Relaxed crystal structures

Al3CO2 (R-3m), relaxed in r2SCAN+rVV10:
{"group": "R-3m", "cell": {"a": 3.028, "c": 22.908}, "sites": [["Al", "3a", 0, 0, 0], ["Al", "6c", 0, 0, 0.2109], ["C", "3b", 0, 0, 0.5], ["O", "6c", 0, 0, 0.2928]]}

Al3CO2 (R-3m), relaxed in r2SCAN+rVV10:
{"group": "R-3m", "cell": {"a": 3.304, "c": 42.032}, "sites": [["Al", "6c", 0, 0, 0.031], ["Al", "6c", 0, 0, 0.2482], ["Al", "6c", 0, 0, 0.1378], ["C", "6c", 0, 0, 0.092], ["O", "6c", 0, 0, 0.2936], ["O", "6c", 0, 0, 0.1852]]}

Al3CO2 (P321), relaxed in r2SCAN+rVV10:
{"group": "P321", "cell": {"a": 5.461, "c": 14.013}, "sites": [["O", "1a", 0, 0, 0], ["O", "3e", 0.4967, 0, 0], ["Al", "6g", 0.1561, 0.341, 0.0841], ["O", "2d", "1/3", "2/3", 0.1506], ["O", "6g", 0.312, 0.1732, 0.156], ["Al", "2d", "1/3", "2/3", 0.282], ["Al", "2c", 0, 0, 0.2573], ["Al", "2d", "1/3", "2/3", 0.759], ["C", "6g", 0.3344, -0.0015, 0.3342], ["Al", "6g", 0.6772, 0.0164, 0.4072]]}

Al3CO2 (Imm2), relaxed in r2SCAN+rVV10:
{"group": "Imm2", "cell": {"a": 3.143, "b": 18.484, "c": 5.074}, "sites": [["Al", "4d", 0, 0.0714, -0.0069], ["O", "4d", 0, 0.0983, 0.3573], ["C", "4d", 0, 0.3751, 0.37], ["Al", "4d", 0, 0.3778, 1], ["O", "4d", 0, 0.2717, 0.8646], ["Al", "4d", 0, 0.2806, 0.4849]]}

Al3CO2 (P3), relaxed in r2SCAN+rVV10:
{"group": "P3", "cell": {"a": 5.663, "c": 27.03}, "sites": [["Al", "3d", 0.4991, -0.0031, 0], ["O", "1b", "1/3", "2/3", 0.0456], ["O", "3d", 0.354, 0.1783, 0.0516], ["Al", "1a", 0, 0, 0.0661], ["Al", "1c", "2/3", "1/3", 0.0888], ["Al", "1b", "1/3", "2/3", 0.1112], ["O", "1a", 0, 0, 0.1356], ["O", "3d", 0.5112, 0.4914, 0.1344], ["Al", "3d", 0.328, 0.1546, 0.1762], ["O", "1c", "2/3", "1/3", 0.2097], ["O", "3d", 0.6892, 0.8599, 0.2137], ["Al", "1c", "2/3", "1/3", 0.2777], ["Al", "1a", 0, 0, 0.2661], ["Al", "1b", "1/3", "2/3", 0.2578], ["C", "3d", 0.3378, 0.0036, 0.3057], ["Al", "3d", 0.6599, -0.0145, 0.3423], ["C", "3d", 0.666, -0.002, 0.4132], ["Al", "3d", 0.3345, 0.0021, 0.4259], ["Al", "3d", 0.6658, -0.0016, 0.4939], ["C", "3d", 0.3339, 0.0013, 0.5069], ["Al", "3d", 0.3332, 0.0061, 0.5777], ["C", "3d", 0.6679, 0.0012, 0.6143], ["Al", "1b", "1/3", "2/3", 0.6471], ["Al", "1a", 0, 0, 0.655], ["Al", "1c", "2/3", "1/3", 0.6545], ["Al", "1b", "1/3", "2/3", 0.7376], ["Al", "3d", 0.3337, 0.1641, 0.7371], ["O", "1b", "1/3", "2/3", 0.8034], ["O", "3d", 0.3244, 0.1592, 0.8039], ["Al", "3d", 0.658, 0.8288, 0.844], ["O", "1a", 0, 0, 0.8795], ["O", "3d", 0.4982, 0.5001, 0.8754], ["Al", "1c", "2/3", "1/3", 0.8484], ["Al", "1a", 0, 0, 0.9446], ["O", "1c", "2/3", "1/3", 0.9753], ["O", "3d", 0.6727, 0.8358, 0.9728]]}

Al3CO2 (P3), no spin, relaxed in r2SCAN+rVV10:
{"group": "P3", "cell": {"a": 5.661, "c": 26.957}, "sites": [["Al", "3d", 0.5029, 0.0062, 0], ["O", "1b", "1/3", "2/3", 0.0341], ["O", "3d", 0.3301, 0.1653, 0.0295], ["Al", "1a", 0, 0, 0.0562], ["Al", "1b", "1/3", "2/3", 0.106], ["O", "1a", 0, 0, 0.1211], ["O", "3d", 0.5059, 0.4981, 0.1226], ["Al", "3d", 0.3397, 0.1679, 0.1587], ["O", "1c", "2/3", "1/3", 0.1958], ["O", "3d", 0.6923, 0.8617, 0.2], ["Al", "1c", "2/3", "1/3", 0.2626], ["Al", "1a", 0, 0, 0.248], ["Al", "1b", "1/3", "2/3", 0.2383], ["C", "3d", 0.3391, 0.0067, 0.2922], ["Al", "3d", 0.6603, -0.016, 0.3254], ["C", "3d", 0.6659, -0.0025, 0.398], ["Al", "3d", 0.335, 0.0026, 0.4077], ["Al", "3d", 0.6658, -0.0019, 0.4768], ["C", "3d", 0.3341, 0.0013, 0.4921], ["Al", "3d", 0.3327, 0.0068, 0.5619], ["C", "3d", 0.6693, 0.0027, 0.6011], ["Al", "1b", "1/3", "2/3", 0.6319], ["Al", "1a", 0, 0, 0.6398], ["Al", "1c", "2/3", "1/3", 0.6384], ["Al", "1b", "1/3", "2/3", 0.7235], ["Al", "3d", 0.3369, 0.1655, 0.7245], ["O", "1b", "1/3", "2/3", 0.7946], ["O", "3d", 0.3158, 0.1535, 0.7926], ["Al", "3d", 0.6741, 0.841, 0.8254], ["O", "1a", 0, 0, 0.8701], ["O", "3d", 0.4872, 0.5106, 0.8704], ["Al", "1c", "2/3", "1/3", 0.8877], ["Al", "1b", "1/3", "2/3", 0.9122], ["Al", "1a", 0, 0, 0.9369], ["O", "1c", "2/3", "1/3", 0.9559], ["O", "3d", 0.6398, 0.8195, 0.9545]]}

Al3CO2 (P1), relaxed in r2SCAN+rVV10:
{"group": "P1", "cell": {"a": 5.638, "b": 5.634, "c": 27.016, "alpha": 88.76, "beta": 92.44, "gamma": 119.71}, "sites": [["Al", "1a", 0.5, 0, 0], ["Al", "1a", 0.0001, 0.4999, -0.0001], ["O", "1a", 0.3269, 0.6807, 0.0403], ["O", "1a", 0.3533, 0.1564, 0.0439], ["O", "1a", 0.8291, 0.1793, 0.0429], ["O", "1a", 0.8533, 0.6558, 0.0439], ["Al", "1a", 0.0126, -0.0001, 0.0608], ["Al", "1a", 0.6653, 0.3512, 0.0798], ["Al", "1a", 0.3424, 0.678, 0.1042], ["O", "1a", 0.0189, 0.0077, 0.1294], ["O", "1a", 0.5275, 0.5004, 0.127], ["O", "1a", 0.5298, 0.0301, 0.1283], ["O", "1a", 0.995, 0.4947, 0.1282], ["Al", "1a", 0.3553, 0.163, 0.1694], ["Al", "1a", 0.8683, 0.1804, 0.1688], ["Al", "1a", 0.8536, 0.6777, 0.1692], ["O", "1a", 0.6978, 0.3415, 0.2035], ["O", "1a", 0.7246, 0.8676, 0.2074], ["O", "1a", 0.1752, 0.8352, 0.2074], ["O", "1a", 0.2038, 0.3187, 0.2074], ["Al", "1a", 0.7082, 0.3392, 0.2712], ["Al", "1a", 0.0404, 0.0075, 0.2592], ["Al", "1a", 0.3721, 0.6728, 0.2503], ["C", "1a", 0.3848, 0.01, 0.2996], ["C", "1a", 0.0426, 0.3384, 0.2996], ["C", "1a", 0.7122, 0.6675, 0.2996], ["Al", "1a", 0.7139, -0.0095, 0.3356], ["Al", "1a", 0.0686, 0.6798, 0.3354], ["Al", "1a", 0.3793, 0.3449, 0.3357], ["C", "1a", 0.7346, 0.0035, 0.4069], ["C", "1a", 0.0706, 0.6731, 0.4067], ["C", "1a", 0.4002, 0.3388, 0.4069], ["Al", "1a", 0.4046, 0.006, 0.419], ["Al", "1a", 0.0682, 0.3368, 0.419], ["Al", "1a", 0.7376, 0.6697, 0.4193], ["Al", "1a", 0.751, 0.0058, 0.4875], ["Al", "1a", 0.0878, 0.6722, 0.4873], ["Al", "1a", 0.4158, 0.3368, 0.4874], ["C", "1a", 0.4205, 0.0046, 0.5016], ["C", "1a", 0.0862, 0.3372, 0.5016], ["C", "1a", 0.7537, 0.6701, 0.4997], ["Al", "1a", 0.432, 0.0041, 0.5728], ["Al", "1a", 0.1026, 0.3356, 0.5727], ["Al", "1a", 0.77, 0.6724, 0.5694], ["C", "1a", 0.7751, 0.0073, 0.608], ["C", "1a", 0.1128, 0.6709, 0.6091], ["C", "1a", 0.4388, 0.334, 0.6084], ["Al", "1a", 0.4822, 0.6714, 0.6455], ["Al", "1a", 0.0769, -0.0314, 0.6483], ["Al", "1a", 0.7822, 0.362, 0.6452], ["Al", "1a", 0.2778, 0.6607, 0.7291], ["Al", "1a", 0.3155, 0.1782, 0.7332], ["Al", "1a", 0.7918, 0.1558, 0.7315], ["Al", "1a", 0.7888, 0.6547, 0.7272], ["O", "1a", 0.3066, 0.6575, 0.798], ["O", "1a", 0.2814, 0.1465, 0.7983], ["O", "1a", 0.812, 0.1541, 0.7975], ["O", "1a", 0.8143, 0.6835, 0.7944], ["Al", "1a", 0.65, 0.8288, 0.8312], ["Al", "1a", 0.1373, 0.8247, 0.8319], ["Al", "1a", 0.139, 0.3183, 0.8322], ["O", "1a", -0.0194, -0.0117, 0.8732], ["O", "1a", 0.4759, 0.5002, 0.8751], ["O", "1a", 0.4696, 0.9631, 0.8744], ["O", "1a", 0.0095, 0.5051, 0.874], ["Al", "1a", 0.6577, 0.319, 0.8956], ["Al", "1a", 0.3382, 0.649, 0.9206], ["Al", "1a", -0.0135, 0.0001, 0.94], ["O", "1a", 0.6739, 0.3183, 0.9607], ["O", "1a", 0.6477, 0.8424, 0.9588], ["O", "1a", 0.1706, 0.8217, 0.9595], ["O", "1a", 0.149, 0.3443, 0.9583]]}

Al3CO2 (P3), relaxed in r2SCAN+rVV10:
{"group": "P3", "cell": {"a": 5.543, "c": 28.153}, "sites": [["Al", "3d", 0.5045, 0.009, 0], ["O", "1b", "1/3", "2/3", 0.0316], ["O", "3d", 0.3276, 0.1638, 0.0289], ["Al", "1a", 0, 0, 0.0638], ["Al", "1b", "1/3", "2/3", 0.0962], ["O", "1c", "2/3", "1/3", 0.1206], ["O", "3d", 0.6909, 0.845, 0.1118], ["Al", "3d", 0.3416, 0.1648, 0.1525], ["O", "1a", 0, 0, 0.1857], ["O", "3d", 0.4894, 0.4781, 0.1919], ["Al", "1a", 0, 0, 0.2507], ["Al", "1c", "2/3", "1/3", 0.2402], ["Al", "1b", "1/3", "2/3", 0.2302], ["C", "3d", 0.3296, 0.0022, 0.2798], ["Al", "3d", 0.6522, -0.0078, 0.3136], ["Al", "3d", 0.6766, -0.0009, 0.4064], ["C", "1a", 0, 0, 0.4493], ["C", "1b", "1/3", "2/3", 0.4426], ["C", "1c", "2/3", "1/3", 0.4423], ["Al", "3d", 0.379, 0, 0.4793], ["Al", "1a", 0, 0, 0.5255], ["C", "3d", 0.3208, 0.0001, 0.5473], ["Al", "3d", 0.6371, 0.0005, 0.577], ["Al", "3d", 0.6738, 0.0173, 0.6699], ["C", "3d", 0.3346, -0.0009, 0.7084], ["Al", "1b", "1/3", "2/3", 0.734], ["Al", "1a", 0, 0, 0.7429], ["Al", "1c", "2/3", "1/3", 0.751], ["O", "1b", "1/3", "2/3", 0.8006], ["O", "3d", 0.317, 0.1735, 0.7979], ["Al", "3d", 0.6728, 0.8242, 0.8315], ["O", "1a", 0, 0, 0.874], ["O", "3d", 0.4904, 0.5126, 0.8743], ["Al", "1c", "2/3", "1/3", 0.8933], ["Al", "1b", "1/3", "2/3", 0.9154], ["Al", "1a", 0, 0, 0.9396], ["O", "1c", "2/3", "1/3", 0.9572], ["O", "3d", 0.6396, 0.8203, 0.9554]]}

Al3CO2 (P1), relaxed in r2SCAN+rVV10:
{"group": "P1", "cell": {"a": 5.538, "b": 5.542, "c": 28.192, "alpha": 89.99, "beta": 90.01, "gamma": 119.95}, "sites": [["Al", "1a", 0.5045, 0.009, 0], ["Al", "1a", 0.9914, 0.4959, 0], ["Al", "1a", 0.5047, 0.496, 0], ["O", "1a", 0.3336, 0.667, 0.0311], ["O", "1a", 0.3262, 0.1634, 0.0279], ["O", "1a", 0.8372, 0.1632, 0.0279], ["O", "1a", 0.8373, 0.6743, 0.028], ["Al", "1a", 0.0002, 0.0004, 0.0641], ["Al", "1a", 0.3338, 0.6669, 0.0963], ["O", "1a", 0.6678, 0.334, 0.1197], ["O", "1a", 0.6922, 0.846, 0.1107], ["O", "1a", 0.1556, 0.847, 0.1108], ["O", "1a", 0.1538, 0.3086, 0.1106], ["Al", "1a", 0.3428, 0.1652, 0.1521], ["Al", "1a", 0.8367, 0.179, 0.1522], ["Al", "1a", 0.8224, 0.6583, 0.1523], ["O", "1a", 0.0007, 0.0009, 0.1847], ["O", "1a", 0.4891, 0.4803, 0.1901], ["O", "1a", 0.5221, 0.0127, 0.1909], ["O", "1a", 0.9905, 0.5112, 0.1908], ["Al", "1a", -0.0017, -0.0002, 0.2502], ["Al", "1a", 0.6669, 0.3329, 0.2399], ["Al", "1a", 0.3357, 0.6681, 0.2299], ["C", "1a", 0.3259, 0.0016, 0.279], ["C", "1a", 0.9951, 0.3251, 0.2791], ["C", "1a", 0.6705, 0.6714, 0.2775], ["Al", "1a", 0.6431, 0.9883, 0.3134], ["Al", "1a", 0.0022, 0.6531, 0.3133], ["Al", "1a", 0.3462, 0.3562, 0.3121], ["Al", "1a", 0.6345, 0.9521, 0.4058], ["Al", "1a", 0.951, 0.6376, 0.4057], ["Al", "1a", 0.3552, 0.3579, 0.4043], ["C", "1a", 0.0028, 0.0053, 0.4306], ["C", "1a", 0.2994, 0.6511, 0.4457], ["C", "1a", 0.6488, 0.3018, 0.4456], ["Al", "1a", 0.2792, -0.0128, 0.4686], ["Al", "1a", -0.0151, 0.2815, 0.4686], ["Al", "1a", 0.3762, 0.6731, 0.5159], ["Al", "1a", 0.6708, 0.3794, 0.5158], ["C", "1a", 0.3566, 0.01, 0.5415], ["C", "1a", 0.0079, 0.3592, 0.5415], ["C", "1a", 0.6539, 0.6566, 0.5544], ["Al", "1a", 0.7028, 0.0224, 0.5778], ["Al", "1a", 0.0188, 0.7046, 0.578], ["Al", "1a", 0.3044, 0.306, 0.5799], ["Al", "1a", 0.6796, 0.0229, 0.6704], ["Al", "1a", 0.9915, 0.6598, 0.6703], ["Al", "1a", 0.3357, 0.3166, 0.6715], ["C", "1a", 0.3383, -0.0016, 0.709], ["C", "1a", 0.0043, 0.3362, 0.709], ["C", "1a", 0.6667, 0.6652, 0.7069], ["Al", "1a", 0.338, 0.6669, 0.7343], ["Al", "1a", 0.0015, -0.0032, 0.7441], ["Al", "1a", 0.6703, 0.3307, 0.7516], ["O", "1a", 0.3349, 0.6679, 0.8004], ["O", "1a", 0.316, 0.1734, 0.7975], ["O", "1a", 0.8266, 0.1456, 0.7977], ["O", "1a", 0.8582, 0.6883, 0.7968], ["Al", "1a", 0.6734, 0.8271, 0.832], ["Al", "1a", 0.1757, 0.8489, 0.8318], ["Al", "1a", 0.1531, 0.3287, 0.8317], ["O", "1a", 0.0001, 0.001, 0.8737], ["O", "1a", 0.4908, 0.513, 0.8736], ["O", "1a", 0.4884, 0.979, 0.8738], ["O", "1a", 0.0221, 0.5117, 0.8735], ["Al", "1a", 0.6671, 0.3341, 0.8936], ["Al", "1a", 0.3336, 0.6674, 0.9154], ["Al", "1a", 0.0002, 0.0007, 0.9402], ["O", "1a", 0.667, 0.3339, 0.9568], ["O", "1a", 0.6394, 0.8204, 0.9547], ["O", "1a", 0.1801, 0.8197, 0.9547], ["O", "1a", 0.181, 0.3614, 0.9546]]}

Al2C (P63/mmc), no spin, relaxed in r2SCAN+rVV10:
{"group": "P6_3/mmc", "cell": {"a": 3.118, "c": 9.321}, "sites": [["C", "2a", 0, 0, 0], ["Al", "4f", "1/3", "2/3", 0.1098]]}

Al5C3 (P31m), no spin, relaxed in r2SCAN+rVV10:
{"group": "P31m", "cell": {"a": 5.651, "c": 7.408}, "sites": [["Al", "3c", 0.6742, 0, 0], ["C", "1a", 0, 0, 0.1649], ["C", "2b", "1/3", "2/3", 0.1425], ["Al", "3c", 0.3766, 0, 0.2762], ["Al", "1a", 0, 0, 0.4527], ["C", "3c", 0.3189, 0, 0.537], ["Al", "3c", 0.6365, 0, 0.6449]]}

Al3CO2 (P21/c), relaxed in r2SCAN+rVV10:
{"group": "P2_1/c", "cell": {"a": 11.649, "b": 5.259, "c": 5.036, "beta": 102.05}, "sites": [["Al", "4e", 0.0063, 0.2494, 0.0028], ["Al", "4e", 0.2419, 0.5762, 0.9053], ["Al", "4e", 0.3924, 0.074, 0.9791], ["C", "4e", 0.0778, 0.5058, 0.7872], ["O", "4e", 0.2871, 0.6314, 0.2672], ["O", "4e", 0.3464, 0.1328, 0.2973]]}

Al2CO (Pbca), no spin, relaxed in r2SCAN+rVV10:
{"group": "Pbca", "cell": {"a": 14.392, "b": 5.239, "c": 5.087}, "sites": [["Al", "8c", 0.0052, 0.2495, -0.0002], ["C", "8c", 0.0612, 0.5065, 0.7498], ["Al", "8c", 0.1914, 0.5772, 0.7824], ["O", "8c", 0.2287, 0.6335, 0.1188]]}

Al3CO2 (P21/c), relaxed in r2SCAN:
{"group": "P2_1/c", "cell": {"a": 11.668, "b": 5.266, "c": 5.043, "beta": 102.04}, "sites": [["Al", "4e", 0.0062, 0.2494, 0.0027], ["Al", "4e", 0.242, 0.5762, 0.9038], ["Al", "4e", 0.3922, 0.074, 0.9776], ["C", "4e", 0.0778, 0.5059, 0.7872], ["O", "4e", 0.2874, 0.632, 0.2655], ["O", "4e", 0.346, 0.1332, 0.2953]]}
